Relaxed structures: amorphous Ta50Ti40Bi10 oxide

A learned potential made each cell by melting and quenching, and DFT then relaxed it at 0 K.

A cell of the glass, with its volume free (Bi3O66Ta15Ti12), relaxed in r2SCAN+rVV10:
96
Lattice="10.8191 0 0 0 10.8191 0 0 0 10.8191" pbc="T T T"
Ti 7.842 0.92 0.149
O 2.237 10.058 0.068
O 10.628 8.584 0.175
Ti 0.192 10.36 0.303
O 3.6 2.126 0.474
O 1.076 1.522 0.566
O 7.88 2.738 0.64
Ti 3.61 8.498 0.607
O 4.208 6.608 0.709
O 8.145 7.734 0.715
O 5.565 8.769 0.723
O 9.39 0.198 0.902
O 10.66 6.05 1.312
Ta 2.617 0.785 1.547
O 1.693 3.977 1.486
O 6.863 0.308 1.685
O 4.006 10.241 1.704
O 2.401 8.009 1.922
Bi 5.848 4.522 2.015
O 1.023 10.664 2.415
Ti 5.721 10.021 2.459
Ta 0.539 4.821 2.654
O 9.888 3.77 2.807
O 3.884 4.683 2.76
Bi 9.44 1.515 3.066
O 2.814 1.783 3.088
O 5.498 2.877 3.448
O 6.233 8.515 3.418
O 6.729 5.682 3.606
O 0.968 6.394 3.733
Ta 2.103 7.889 3.748
O 5.278 0.13 4.002
O 8.884 7.731 3.996
Ta 3.393 3.441 4.078
O 2.879 9.804 4.063
O 1.534 3.896 4.296
O 9.853 10.351 4.323
Ti 1.007 10.72 4.348
O 7.817 1.495 4.47
O 0.281 1.677 4.489
Ta 7.14 7.263 4.482
O 3.48 7.16 4.758
O 0.776 8.8 4.813
Ta 6.059 1.735 4.905
O 4.01 1.96 5.298
Ti 3.724 10.777 5.44
O 9.453 3.722 5.519
O 4.027 4.556 5.509
Ta 9.67 8.82 5.501
Ti 0.244 3.07 5.837
O 2.027 0.346 5.91
O 6.476 3.335 6.036
O 8.049 6.069 6.077
O 5.729 7.183 6.056
O 7.853 8.481 6.189
O 10.344 7.144 6.384
O 5.584 0.498 6.474
Ti 7.999 4.289 6.531
Ti 3.903 7.451 6.5
O 3.879 9.269 6.651
O 0.95 4.519 6.887
Ti 5.014 4.402 7.008
O 10.122 9.876 7.014
O 10.708 1.896 7.188
O 2.13 7.401 7.264
O 7.966 0.512 7.496
Ta 0.692 6.262 7.474
Ta 7.108 7.117 7.598
O 6.609 5.206 7.732
O 4.14 5.943 7.824
O 4.56 2.984 7.914
Ti 9.803 0.592 8.02
O 8.694 3.843 8.138
Ta 6.318 0.025 8.198
O 6.229 8.882 8.233
Bi 2.474 9.901 8.644
O 4.331 0.224 8.944
O 8.411 7.502 8.94
O 2.503 2.207 9.092
O 0.02 6.414 9.205
O 0.157 10.725 9.351
O 6.278 1.515 9.544
O 8.998 1.57 9.546
Ti 4.424 2.111 9.518
O 5.975 6.836 9.484
O 3.393 8.123 9.646
O 2.436 4.941 9.84
Ta 4.18 5.773 9.853
O 7.422 10.152 9.907
Ta 8.907 3.53 9.978
O 10.768 3.61 10.078
O 5.001 4.164 10.237
Ta 6.903 8.332 10.291
Ta 1.743 3.213 10.471
O 8.588 5.279 10.581
Ta 9.757 6.897 10.745

A cell of the glass, with its volume free (Bi3O66Ta15Ti12), relaxed in r2SCAN+rVV10:
96
Lattice="10.7801 0 0 0 10.7801 0 0 0 10.7801" pbc="T T T"
O 2.209 7.183 0.004
Ta 2.373 1.168 0.126
O 10.559 8.499 0.534
O 4.009 0.156 0.58
O 2.023 4.634 0.596
Bi 10.116 0.053 0.811
O 9.985 3.983 0.847
O 8.12 8.995 0.836
O 1.458 10.341 0.847
O 7.343 4.345 0.891
Ti 1.533 8.25 1.335
O 4.488 4.146 1.399
O 2.516 2.313 1.559
O 8.316 2.209 2.03
O 5.815 9.24 1.985
Ti 6.169 4.576 2.13
O 3.247 8.708 2.166
Ta 4.409 10.47 2.401
O 5.498 1.28 2.517
O 0.041 1.451 2.525
Ta 9.852 3.159 2.518
Ta 2.575 4.17 2.451
O 0.912 7.095 2.567
Ti 8.381 8.829 2.713
O 9.191 7.226 2.772
O 10.06 9.754 2.895
O 3.298 5.762 3.03
O 0.728 4.433 3.13
O 6.547 6.069 3.104
Ti 7.046 1.705 3.276
O 7.824 10.739 3.37
O 9.041 4.654 3.507
Bi 4.522 7.511 3.55
O 3.031 0.097 3.642
O 6.68 3.568 3.553
Ta 10.42 6.141 3.74
O 3.15 3.18 4.046
Ti 10.226 0.391 4.151
O 9.459 2.223 4.415
O 7.652 8.525 4.413
O 5.229 9.845 4.436
Ta 7.243 5.252 4.827
O 2.953 8.208 4.931
O 0.923 0.124 5.033
O 5.218 4.764 5.145
Ta 6.929 10.158 5.148
O 6.848 1.388 5.184
O 8.955 6.263 5.246
O 0.684 6.646 5.236
Ti 2.637 10.106 5.244
O 9.023 0.212 5.744
Ta 3.782 3.809 5.718
O 6.633 6.587 5.993
O 7.728 3.842 6.064
Ta 8.617 2.206 6.195
O 2.735 5.278 6.215
Ta 2.141 7.092 6.424
O 9.681 8.709 6.428
O 3.667 0.134 6.5
Ti 8.201 7.524 6.537
O 1.642 9.042 6.749
O 4.794 2.75 6.925
O 7.264 9.368 6.852
O 2.295 2.53 7.031
O 10.234 2.72 7.022
O 3.897 7.447 7.346
Ti 9.21 9.979 7.548
O 7.972 1.317 7.797
Ti 3.908 1.384 7.804
O 10.743 0.365 7.887
Ta 0.859 2.177 8.21
O 1.554 6.732 8.244
O 8.574 7.126 8.21
Ti 1.301 9.734 8.371
O 2.26 0.663 8.766
O 5.421 0.978 8.767
O 10.594 8.845 8.831
O 0.887 3.985 8.895
Ta 6.96 2.168 9.236
O 8.303 3.646 9.248
Ta 3.682 7.469 9.203
O 8.294 9.548 9.247
O 2.807 9.131 9.268
O 3.478 5.458 9.377
O 3.307 2.517 9.717
O 5.683 3.597 9.657
Ta 1.306 5.544 9.819
O 5.3 7.825 9.961
Ta 9.149 7.929 10.035
O 10.327 6.135 10.088
O 0.581 1.701 10.228
Ti 4.119 4.014 10.324
Ti 8.72 4.849 10.52
Bi 6.307 9.767 10.515
O 7.402 1.153 10.64
O 7.993 6.57 10.658

A cell of the glass, with its volume free (Bi3O66Ta15Ti12), relaxed in r2SCAN+rVV10:
96
Lattice="10.6628 0 0 0 10.6628 0 0 0 10.6628" pbc="T T T"
Ta 1.02 2.599 0.03
O 9.746 3.397 0.054
O 3.634 6.475 0.162
O 7.936 8.898 0.228
Bi 6.797 1.325 0.253
O 9.636 6.949 0.404
O 8.056 5.148 0.609
O 0.095 1.036 0.833
O 2.563 1.987 1.141
Ta 10.011 5.123 1.096
O 6.382 7.27 1.146
Ta 4.404 7.897 1.255
O 0.915 3.909 1.604
O 5.57 9.492 1.779
O 6.964 2.662 1.856
O 2.868 8.873 1.906
Ta 7.312 8.885 2.258
O 8.392 10.397 2.31
Ti 10.283 0.319 2.404
O 0.378 6.271 2.439
O 4.532 6.85 2.778
O 8.629 7.52 2.758
O 0.294 9.16 2.756
Ta 2.936 2.04 2.924
O 9.431 4.391 2.856
O 1.416 0.594 3.039
Ti 7.653 3.784 3.034
O 4.325 3.341 3.079
O 3.843 0.455 3.362
O 6.391 5.024 3.381
O 2.629 5.362 3.369
O 9.787 1.605 3.577
Ti 10.227 7.605 3.567
Ta 0.935 4.696 3.716
Ta 2.263 9.651 3.656
Ta 4.543 5.155 3.85
O 1.61 2.921 3.967
O 6.758 8.81 4.164
O 3.811 8.777 4.434
O 7.619 2.761 4.545
Bi 6.128 0.953 4.582
O 10.474 6.081 4.829
O 1.221 8.518 4.956
O 9.376 8.528 5.12
Ti 5.238 8.305 5.268
O 2.448 0.133 5.404
O 8.088 0.308 5.386
Ta 9.336 1.91 5.404
O 5.068 6.436 5.368
O 4.164 4.192 5.51
O 10.119 3.667 5.614
O 1.704 4.821 5.62
Ti 7.875 9.154 5.98
O 0.062 0.911 6.218
O 5.85 9.898 6.207
O 5.715 1.844 6.395
Ti 0.189 8.788 6.474
O 6.985 7.624 6.643
Ta 0.08 5.241 6.657
Ti 1.845 0.751 6.878
Ti 3.046 4.186 6.905
O 6.605 4.715 6.938
O 8.352 2.381 7.15
O 2.519 2.465 7.2
O 4.525 8.064 7.241
O 0.015 7.153 7.288
O 9.18 9.531 7.347
Ta 5.677 6.282 7.369
Ti 6.372 2.999 7.536
O 1.344 9.697 7.669
O 1.495 5.017 7.915
O 3.774 0.316 8.02
O 3.91 5.636 8.025
O 9.455 4.716 8.075
O 4.68 3.288 8.216
Ta 5.026 9.619 8.212
O 6.814 9.984 8.721
O 0.277 2.512 8.79
Ta 9.152 2.955 8.823
O 8.712 7.523 8.916
O 6.34 6.479 9.141
Ti 3.599 2.139 9.176
O 1.79 7.427 9.206
Ta 8.726 9.679 9.249
O 7.191 2.851 9.368
Ti 10.589 7.146 9.422
O 8.943 0.84 9.48
O 1.986 1.144 9.551
Ti 2.558 5.714 9.555
O 10.509 9.063 9.833
O 2.587 3.68 9.887
O 4.426 8.948 9.911
Bi 2.005 9.644 9.9
O 4.79 1.512 10.308
O 0.685 5.542 10.256
Ta 7.672 6.835 10.477

A cell of the glass, with its volume free (Bi3O66Ta15Ti12), relaxed in r2SCAN+rVV10:
96
Lattice="10.8062 0 0 0 10.8062 0 0 0 10.8062" pbc="T T T"
O 2.647 2.629 0.35
O 0.081 4.018 0.317
O 10.338 9.07 0.29
O 7.854 0.137 0.371
O 10.75 1.184 0.507
O 5.64 9.311 0.874
Ti 9.085 1.354 1.175
O 1.684 9.188 1.227
O 4.113 0.415 1.253
Ti 1.092 2.38 1.336
O 4.262 4.832 1.26
O 10.521 6.449 1.287
Ti 3.732 9.105 1.261
Ti 6.197 5.076 1.406
Ti 7.092 8.154 1.468
Ta 6.118 0.368 1.568
O 8.098 4.737 1.669
Ta 9.907 4.752 1.948
O 3.763 7.449 1.862
Ta 0.053 8.235 2
O 7.289 1.857 2.119
O 6.261 6.693 2.133
O 10.076 2.766 2.341
O 1.685 4.209 2.333
O 8.825 8.162 2.36
O 1.75 1.192 2.521
O 7.1 9.8 2.713
Ta 3.458 4.387 2.923
O 9.293 0.453 3.005
O 5.706 4.003 2.978
O 1.409 7.259 3.02
O 3.503 9.569 3.151
Ti 3.287 0.652 3.378
O 5.349 0.996 3.385
Ti 3.016 7.627 3.597
O 10.604 9.23 3.619
O 10.097 5.19 3.745
Ta 6.459 2.558 3.893
O 3.404 2.743 3.867
Ta 8.696 9.458 3.882
O 3.505 5.845 4.079
Ti 9.803 1.843 4.186
O 8.28 2.763 4.403
O 0.452 2.891 4.743
O 2.648 0.675 5.012
O 8.552 7.941 5.068
O 2.522 8.41 5.237
O 7.499 10.433 5.175
Ti 2.135 2.406 5.529
O 5.943 3.196 5.526
Ti 10.688 4.917 5.466
O 9.799 0.827 5.711
O 0.064 6.782 5.88
O 1.387 4.362 6.372
O 3.472 3.234 6.464
O 9.251 5.013 6.513
O 0.204 9.555 6.492
Ta 1.343 8.079 6.563
O 5.548 1.033 6.775
Ta 8.756 7.001 6.782
O 5.066 9.212 6.795
Ta 6.671 10.269 6.825
O 1.549 1.451 7.08
Ti 5.272 2.753 7.217
O 2.564 6.557 7.161
Ta 10.778 0.591 7.342
O 7.69 8.671 7.338
O 4.944 4.85 7.376
Ta 2.884 4.795 7.639
O 7.319 6.121 7.759
O 2.289 9.1 8.029
O 9.823 7.479 8.198
O 7.64 0.295 8.326
O 9.99 2.062 8.264
O 6.73 2.946 8.409
Ta 4.164 9.059 8.498
O 4.027 2.556 8.76
Ta 5.755 5.823 8.802
O 10.768 10.226 8.919
O 1.445 4.465 8.952
O 5.365 7.646 8.973
Bi 9.971 3.968 9.123
O 4.795 10.652 9.123
O 3.755 5.517 9.343
Bi 8.739 9.086 9.445
Ti 7.268 1.691 9.564
O 1.192 7.413 9.769
O 2.291 0.232 9.914
Ta 1.296 9.265 10.053
Ta 3.734 1.387 10.188
O 3.326 8.706 10.277
O 6.372 5.038 10.38
O 8.561 2.565 10.518
O 5.766 1.608 10.74
Bi 2.077 5.644 10.736
O 7.699 7.64 10.733

A cell of the glass, with its volume free (Bi3O66Ta15Ti12), relaxed in r2SCAN+rVV10:
96
Lattice="10.7754 0 0 0 10.7754 0 0 0 10.7754" pbc="T T T"
O 0.416 9.535 0.026
Ta 6.671 0.208 0.122
O 5.397 6.603 0.166
O 5.989 9.291 0.165
O 8.454 0.158 0.63
O 5.991 4.209 0.639
O 8.54 8.015 0.661
Ti 2.229 9.743 0.775
O 0.953 4.149 0.917
Ti 10.3 0.316 1
O 3.426 2.769 1.149
Ta 7.961 4.204 1.061
O 3.788 8.622 1.235
O 3.43 5.637 1.366
Ta 10.363 7.876 1.466
O 5.595 0.825 1.592
O 7.576 2.447 1.686
O 1.304 0.08 1.908
O 1.479 8.025 1.87
Ti 2.364 4.224 1.963
Ti 5.268 5.467 1.959
O 7.214 5.685 2.218
O 9.828 9.535 2.341
O 10.213 1.559 2.44
Ti 4.598 1.986 2.515
O 9.18 4.117 2.541
O 9.973 6.671 2.769
Ta 3.145 7.406 2.788
O 4.98 6.918 3.034
O 4.882 3.961 3.072
O 3.437 0.716 3.156
Ta 8.634 2.327 3.378
O 1.985 3.257 3.54
O 2.278 5.788 3.528
O 7.999 0.537 3.801
Bi 1.319 1.167 3.819
O 7.826 8.231 3.918
Ti 8.83 9.675 3.895
Bi 8.302 6.106 4.037
O 3.175 8.696 4.064
O 5.429 1.748 4.216
O 7.473 3.438 4.429
Bi 4.68 10.298 4.581
O 9.94 2.374 4.912
O 10.353 9.757 4.964
Ta 5.628 3.475 5.087
Ti 2.473 4.696 5.067
O 5.865 5.444 5.304
O 3.732 3.535 5.546
O 3.018 0.029 5.764
O 0.908 4.557 5.978
O 3.339 6.087 6.079
O 10.189 7.319 6.088
O 5.554 8.222 6.347
O 9.199 4.382 6.632
O 8.13 9.291 6.571
Ta 5.055 6.46 6.732
O 5.982 0.365 6.787
O 1.217 1.841 6.758
Ta 10.174 2.47 6.781
O 5.959 2.89 6.82
Ta 10.003 9.479 6.822
Ta 10.642 5.813 7.016
O 9.884 0.535 7.114
Ti 2.211 0.389 7.275
Ta 6.47 9.537 7.607
O 1.119 9.587 7.727
O 8.445 2.336 7.803
O 6.418 5.475 7.805
Ti 6.661 1.826 8.128
O 1.125 6.669 8.176
O 3.477 1.111 8.283
O 10.596 3.662 8.399
O 9.297 5.967 8.428
Ti 8.538 4.207 8.581
O 9.771 8.557 8.617
O 4.475 6.655 8.691
O 4.825 9.316 8.661
O 7.128 8.048 8.843
O 7.27 0.031 8.934
O 6.915 3.481 9.179
Ti 0.882 8.165 9.196
O 4.321 3.854 9.403
O 1.984 2.831 9.555
Ta 5.658 5.124 9.575
Ta 8.595 7.334 9.709
O 5.595 1.521 9.816
O 2.583 8.413 9.906
Ta 3.618 2.053 9.963
Ta 4.541 8.167 10.146
Ti 0.333 3.191 10.202
O 7.684 5.621 10.19
O 9.248 3.788 10.437
O 10.703 1.467 10.454
O 10.646 7.03 10.475
O 3.145 0.304 10.758

A cell of the glass, with its volume free (Bi3O66Ta15Ti12), relaxed in r2SCAN+rVV10:
96
Lattice="10.8064 0 0 0 10.8064 0 0 0 10.8064" pbc="T T T"
Ta 0.163 3.168 0.111
O 4.118 5.285 0.248
O 0.157 1.284 0.278
O 2.131 3.643 0.288
Ta 7.828 3.78 0.298
Ta 2.241 8.192 0.833
Ta 5.391 6.544 0.858
O 2.732 10.1 0.858
O 4.206 8.025 1.013
Ti 7.279 9.724 0.963
O 8.399 0.576 1.082
O 9.622 4.083 1.238
O 6.851 5.194 1.233
O 9.687 7.025 1.542
O 5.358 0.23 1.568
O 7.321 2.623 1.641
O 6.875 7.987 1.644
Ti 2.965 3.277 1.97
O 0.793 8.853 2.087
Bi 1.07 0.365 2.24
O 0.781 2.867 2.177
O 2.234 6.885 2.284
O 4.78 3.145 2.352
O 2.987 1.54 2.663
Ti 8.164 1.264 2.849
O 4.992 6.089 2.805
Ti 4.887 1.326 2.876
O 7.5 10.173 2.976
Ti 10.756 7.475 3.076
O 2.539 4.504 3.162
Ta 10.409 3.8 3.438
Ti 7.616 7.905 3.44
O 9.866 0.875 3.469
Bi 6.502 4.413 3.531
O 10.648 5.619 3.481
O 8.648 3.212 3.646
Ta 3.379 6.153 3.819
O 6.506 1.469 3.9
O 7.647 6.21 3.857
O 9.394 8.404 3.851
O 1.711 10.424 4.212
O 4.59 10.683 4.178
O 3.555 7.938 4.463
O 6.502 8.574 4.714
Ti 3.179 9.712 4.84
Ti 6.48 10.4 4.768
O 0.895 7.735 4.855
O 4.581 4.843 5.018
O 0.156 3.445 5.177
Bi 10.305 10.278 5.311
O 2.451 5.691 5.551
O 8.178 10.759 5.593
Ta 1.123 6.798 6.457
O 3.049 10.347 6.538
O 2.266 3.075 6.64
O 10.204 6.157 6.57
O 5.973 10.471 6.591
Ta 3.658 4.409 6.724
O 10.794 1.133 6.755
Ta 0.407 2.855 7.058
O 5.023 3.01 7.085
O 7.261 5.864 7.249
O 4.632 8.223 7.255
O 9.521 9.326 7.27
O 9.481 3.824 7.437
Ti 7.778 10.135 7.377
O 1.279 8.28 7.608
O 4.587 5.728 7.739
Ti 4.363 9.972 7.664
O 1.927 5.493 7.911
Ta 8.951 5.527 7.933
Ta 5.926 7.08 8.029
O 7.135 8.551 7.983
O 8.145 0.578 8.642
O 5.084 0.691 8.73
Ti 10.694 8.799 8.672
O 3.489 3.778 8.87
O 9.614 7.201 8.851
Ta 4.971 2.587 8.958
O 0.638 3.068 9.007
O 0.011 10.501 9.235
O 3.518 9.649 9.291
O 6.472 3.372 9.735
Ta 2.462 5.201 9.809
O 8.691 5.238 9.852
O 6.014 6.91 9.878
Ta 9.329 0.471 10.133
O 2.611 7.03 10.091
O 9.085 2.53 10.159
O 0.562 5.338 10.436
O 6.075 9.833 10.42
O 0.49 8.082 10.467
O 4.058 1.815 10.611
O 8.726 9.452 10.573
Ta 4.37 10.733 10.617
Ti 10.059 6.647 10.667
